Relaxed structures from a DFT study of the fcc Ir(111) / 2 atomic planes of hcp Ru(0001) / fcc Ir(111) junction

They can include metastable forms and reference structures, such as a clean host or a free molecule. Learned potentials proposed many of the starting structures, and made any amorphous part.

The stack (Ir40Ru8), relaxed in r2SCAN under constraints:
48
Lattice="5.428 0 0 -2.714 4.7008 0 0 0 38" pbc="T T F"
Ir 0 1.567 6.5
Ir 2.714 1.567 6.5
Ir -1.357 3.917 6.5
Ir 1.357 3.917 6.5
Ir 1.357 0.783 8.722
Ir 4.071 0.783 8.722
Ir 0 3.134 8.722
Ir 2.714 3.134 8.722
Ir -0.001 0.001 10.924
Ir 2.713 0.001 10.924
Ir -1.358 2.351 10.924
Ir 1.356 2.351 10.924
Ir -0.002 1.566 13.15
Ir 2.712 1.566 13.15
Ir -1.359 3.917 13.15
Ir 1.355 3.917 13.15
Ir 1.355 0.782 15.394
Ir 4.069 0.782 15.394
Ir -0.002 3.133 15.394
Ir 2.712 3.133 15.394
Ru -0.003 1.565 17.565
Ru 2.711 1.565 17.565
Ru -1.36 3.915 17.565
Ru 1.354 3.915 17.565
Ru 1.354 0.782 19.647
Ru 4.068 0.782 19.647
Ru -0.003 3.132 19.647
Ru 2.711 3.132 19.647
Ir -0.002 1.566 21.822
Ir 2.712 1.566 21.822
Ir -1.359 3.916 21.822
Ir 1.355 3.916 21.822
Ir 1.355 2.349 24.079
Ir 4.069 2.349 24.079
Ir -0.002 4.7 24.079
Ir 2.712 4.7 24.079
Ir 1.356 0.783 26.304
Ir 4.07 0.783 26.304
Ir -0.001 3.133 26.304
Ir 2.713 3.133 26.304
Ir 0 1.567 28.504
Ir 2.714 1.567 28.504
Ir -1.357 3.917 28.504
Ir 1.357 3.917 28.504
Ir 0 0 30.726
Ir 2.714 0 30.726
Ir -1.357 2.35 30.726
Ir 1.357 2.35 30.726

The stack (Ir40Ru8), relaxed in r2SCAN under constraints:
48
Lattice="5.428 0 0 -2.714 4.7008 0 0 0 38" pbc="T T F"
Ir 0 1.567 6.5
Ir 2.714 1.567 6.5
Ir -1.357 3.917 6.5
Ir 1.357 3.917 6.5
Ir 1.357 0.783 8.722
Ir 4.071 0.783 8.722
Ir 0 3.134 8.722
Ir 2.714 3.134 8.722
Ir 0.001 0 10.922
Ir 2.715 0 10.922
Ir -1.356 2.35 10.922
Ir 1.358 2.35 10.922
Ir 0 1.566 13.148
Ir 2.714 1.566 13.148
Ir -1.357 3.916 13.148
Ir 1.357 3.916 13.148
Ir 1.356 0.781 15.404
Ir 4.07 0.781 15.404
Ir -0.001 3.132 15.404
Ir 2.713 3.132 15.404
Ru 1.355 2.348 17.578
Ru 4.069 2.348 17.578
Ru -0.002 4.698 17.578
Ru 2.712 4.698 17.578
Ru 1.355 0.779 19.666
Ru 4.069 0.779 19.666
Ru -0.002 3.13 19.666
Ru 2.712 3.13 19.666
Ir 1.354 2.346 21.84
Ir 4.068 2.346 21.84
Ir -0.003 4.696 21.84
Ir 2.711 4.696 21.84
Ir -0.003 1.561 24.096
Ir 2.711 1.561 24.096
Ir -1.36 3.911 24.096
Ir 1.354 3.911 24.096
Ir 1.353 0.777 26.322
Ir 4.067 0.777 26.322
Ir -0.004 3.128 26.322
Ir 2.71 3.128 26.322
Ir 1.354 2.344 28.522
Ir 4.068 2.344 28.522
Ir -0.003 4.694 28.522
Ir 2.711 4.694 28.522
Ir -0.003 1.56 30.744
Ir 2.711 1.56 30.744
Ir -1.36 3.911 30.744
Ir 1.354 3.911 30.744

The stack (Ir40Ru8), relaxed in r2SCAN under constraints:
48
Lattice="5.428 0 0 -2.714 4.7008 0 0 0 38" pbc="T T F"
Ir 0 1.567 6.5
Ir 2.714 1.567 6.5
Ir -1.357 3.917 6.5
Ir 1.357 3.917 6.5
Ir 1.357 0.783 8.722
Ir 4.071 0.783 8.722
Ir 0 3.134 8.722
Ir 2.714 3.134 8.722
Ir 0.001 0 10.922
Ir 2.715 0 10.922
Ir -1.356 2.35 10.922
Ir 1.358 2.35 10.922
Ir 0.002 1.567 13.147
Ir 2.716 1.567 13.147
Ir -1.355 3.917 13.147
Ir 1.359 3.917 13.147
Ir 1.359 0.783 15.404
Ir 4.073 0.783 15.404
Ir 0.002 3.133 15.404
Ir 2.716 3.133 15.404
Ru -1.354 2.349 17.58
Ru 1.36 2.349 17.58
Ru -2.711 4.7 17.58
Ru 0.003 4.7 17.58
Ru 1.36 0.782 19.661
Ru 4.074 0.782 19.661
Ru 0.003 3.133 19.661
Ru 2.717 3.133 19.661
Ir 0.003 0 21.833
Ir 2.716 0 21.833
Ir -1.354 2.35 21.833
Ir 1.36 2.35 21.833
Ir 1.359 0.784 24.076
Ir 4.073 0.784 24.076
Ir 0.002 3.135 24.076
Ir 2.716 3.135 24.076
Ir 0.002 1.569 26.302
Ir 2.716 1.569 26.302
Ir -1.355 3.92 26.302
Ir 1.359 3.92 26.302
Ir 0.001 0.001 28.504
Ir 2.715 0.001 28.504
Ir -1.356 2.352 28.504
Ir 1.358 2.352 28.504
Ir 1.358 0.785 30.726
Ir 4.072 0.785 30.726
Ir 0.001 3.135 30.726
Ir 2.715 3.135 30.726

The stack (Ir40Ru8), relaxed in r2SCAN under constraints:
48
Lattice="5.428 0 0 -2.714 4.7008 0 0 0 38" pbc="T T F"
Ir 0 1.567 6.5
Ir 2.714 1.567 6.5
Ir -1.357 3.917 6.5
Ir 1.357 3.917 6.5
Ir 1.357 0.783 8.722
Ir 4.071 0.783 8.722
Ir 0 3.134 8.722
Ir 2.714 3.134 8.722
Ir 0 0.001 10.923
Ir 2.714 0.001 10.923
Ir -1.357 2.352 10.923
Ir 1.357 2.352 10.923
Ir 0 1.567 13.149
Ir 2.714 1.567 13.149
Ir -1.357 3.918 13.149
Ir 1.357 3.918 13.149
Ir 1.355 0.782 15.393
Ir 4.069 0.782 15.393
Ir -0.002 3.133 15.393
Ir 2.712 3.133 15.393
Ru -0.002 1.565 17.567
Ru 2.712 1.565 17.567
Ru -1.359 3.915 17.567
Ru 1.355 3.915 17.567
Ru 1.354 0.781 19.643
Ru 4.068 0.781 19.643
Ru -0.003 3.131 19.643
Ru 2.711 3.131 19.643
Ir -0.003 1.564 21.817
Ir 2.711 1.564 21.817
Ir -1.36 3.914 21.817
Ir 1.354 3.914 21.817
Ir 1.353 0.779 24.061
Ir 4.067 0.779 24.061
Ir -0.004 3.129 24.061
Ir 2.71 3.129 24.061
Ir 1.353 2.345 26.287
Ir 4.067 2.345 26.287
Ir -0.004 4.695 26.287
Ir 2.71 4.695 26.287
Ir -0.004 1.562 28.488
Ir 2.71 1.562 28.488
Ir -1.361 3.913 28.488
Ir 1.353 3.913 28.488
Ir 1.353 0.779 30.71
Ir 4.067 0.779 30.71
Ir -0.004 3.129 30.71
Ir 2.71 3.129 30.71

The stack (Ir40Ru8), relaxed in r2SCAN under constraints:
48
Lattice="5.428 0 0 -2.714 4.7008 0 0 0 38" pbc="T T F"
Ir 0 1.567 6.5
Ir 2.714 1.567 6.5
Ir -1.357 3.917 6.5
Ir 1.357 3.917 6.5
Ir 1.357 0.783 8.722
Ir 4.071 0.783 8.722
Ir 0 3.134 8.722
Ir 2.714 3.134 8.722
Ir 0.001 0.001 10.918
Ir 2.715 0.001 10.918
Ir -1.356 2.352 10.918
Ir 1.358 2.352 10.918
Ir 0.001 1.568 13.148
Ir 2.715 1.568 13.148
Ir -1.356 3.919 13.148
Ir 1.358 3.919 13.148
Ir 0.002 0.001 15.405
Ir 2.716 0.001 15.405
Ir -1.355 2.351 15.405
Ir 1.359 2.351 15.405
Ru 0.001 1.569 17.562
Ru 2.715 1.569 17.562
Ru -1.356 3.919 17.562
Ru 1.358 3.919 17.562
Ru 0.002 0.001 19.646
Ru 2.716 0.001 19.646
Ru -1.355 2.352 19.646
Ru 1.359 2.352 19.646
Ir 0.002 1.567 21.824
Ir 2.716 1.567 21.824
Ir -1.355 3.918 21.824
Ir 1.359 3.918 21.824
Ir 1.359 0.783 24.079
Ir 4.073 0.783 24.079
Ir 0.002 3.133 24.079
Ir 2.716 3.133 24.079
Ir 0.001 0 26.304
Ir 2.715 0 26.304
Ir -1.356 2.35 26.304
Ir 1.358 2.35 26.304
Ir 0.002 1.566 28.504
Ir 2.716 1.566 28.504
Ir -1.355 3.916 28.504
Ir 1.359 3.916 28.504
Ir 1.359 0.782 30.726
Ir 4.073 0.782 30.726
Ir 0.002 3.133 30.726
Ir 2.716 3.133 30.726

The stack (Ir40Ru8), relaxed in r2SCAN under constraints:
48
Lattice="5.428 0 0 -2.714 4.7008 0 0 0 38" pbc="T T F"
Ir 0 1.567 6.5
Ir 2.714 1.567 6.5
Ir -1.357 3.917 6.5
Ir 1.357 3.917 6.5
Ir 1.357 0.783 8.722
Ir 4.071 0.783 8.722
Ir 0 3.134 8.722
Ir 2.714 3.134 8.722
Ir 0 0.001 10.923
Ir 2.714 0.001 10.923
Ir -1.357 2.352 10.923
Ir 1.357 2.352 10.923
Ir 0.001 1.567 13.147
Ir 2.715 1.567 13.147
Ir -1.356 3.918 13.147
Ir 1.358 3.918 13.147
Ir 1.357 0.783 15.392
Ir 4.071 0.783 15.392
Ir 0 3.133 15.392
Ir 2.714 3.133 15.392
Ru 0.002 1.566 17.568
Ru 2.716 1.566 17.568
Ru -1.355 3.917 17.568
Ru 1.359 3.917 17.568
Ru 1.358 0.783 19.647
Ru 4.072 0.783 19.648
Ru 0.001 3.134 19.648
Ru 2.715 3.134 19.647
Ir 0.003 1.566 21.806
Ir 2.716 1.566 21.806
Ir -1.354 3.917 21.806
Ir 1.36 3.917 21.806
Ir 1.358 0.783 24.065
Ir 4.072 0.783 24.065
Ir 0.001 3.134 24.065
Ir 2.715 3.134 24.065
Ir 0.002 1.567 26.295
Ir 2.716 1.567 26.295
Ir -1.355 3.917 26.295
Ir 1.359 3.917 26.295
Ir -1.356 2.349 28.49
Ir 1.358 2.349 28.49
Ir -2.713 4.7 28.49
Ir 0.001 4.7 28.49
Ir 1.358 0.782 30.712
Ir 4.072 0.782 30.712
Ir 0.001 3.133 30.712
Ir 2.715 3.133 30.712

One of the parted halves (Ir20Ru8), relaxed in r2SCAN with the first 8 atoms held:
28
Lattice="5.428 0 0 -2.714 4.7008 0 0 0 38" pbc="T T F"
Ir 0 1.567 6.5
Ir 2.714 1.567 6.5
Ir -1.357 3.917 6.5
Ir 1.357 3.917 6.5
Ir 1.357 0.783 8.722
Ir 4.071 0.783 8.722
Ir 0 3.134 8.722
Ir 2.714 3.134 8.722
Ir 0.004 0.001 10.92
Ir 2.718 0.001 10.92
Ir -1.353 2.351 10.92
Ir 1.361 2.351 10.92
Ir 0.003 1.569 13.149
Ir 2.717 1.569 13.149
Ir -1.354 3.92 13.149
Ir 1.36 3.92 13.149
Ir 1.359 0.785 15.401
Ir 4.073 0.785 15.401
Ir 0.002 3.136 15.402
Ir 2.716 3.136 15.401
Ru 0.001 0.004 17.579
Ru 2.715 0.004 17.581
Ru -1.357 2.354 17.58
Ru 1.358 2.354 17.58
Ru 1.357 0.787 19.612
Ru 4.069 0.786 19.613
Ru 0 3.137 19.612
Ru 2.713 3.137 19.613

One of the parted halves (Ir20), relaxed in r2SCAN with the first 8 atoms held:
20
Lattice="5.428 0 0 -2.714 4.7008 0 0 0 38" pbc="T T F"
Ir 1.354 2.344 28.522
Ir 4.068 2.344 28.522
Ir -0.003 4.694 28.522
Ir 2.711 4.694 28.522
Ir -0.003 1.56 30.744
Ir 2.711 1.56 30.744
Ir -1.36 3.911 30.744
Ir 1.354 3.911 30.744
Ir 0.002 0.005 21.916
Ir 2.716 0.004 21.916
Ir -1.355 2.355 21.917
Ir 1.359 2.355 21.916
Ir -0.002 1.568 24.091
Ir 2.712 1.568 24.091
Ir -1.359 3.918 24.091
Ir 1.355 3.918 24.09
Ir 1.355 0.781 26.311
Ir 4.069 0.781 26.311
Ir -0.002 3.131 26.311
Ir 2.712 3.131 26.31
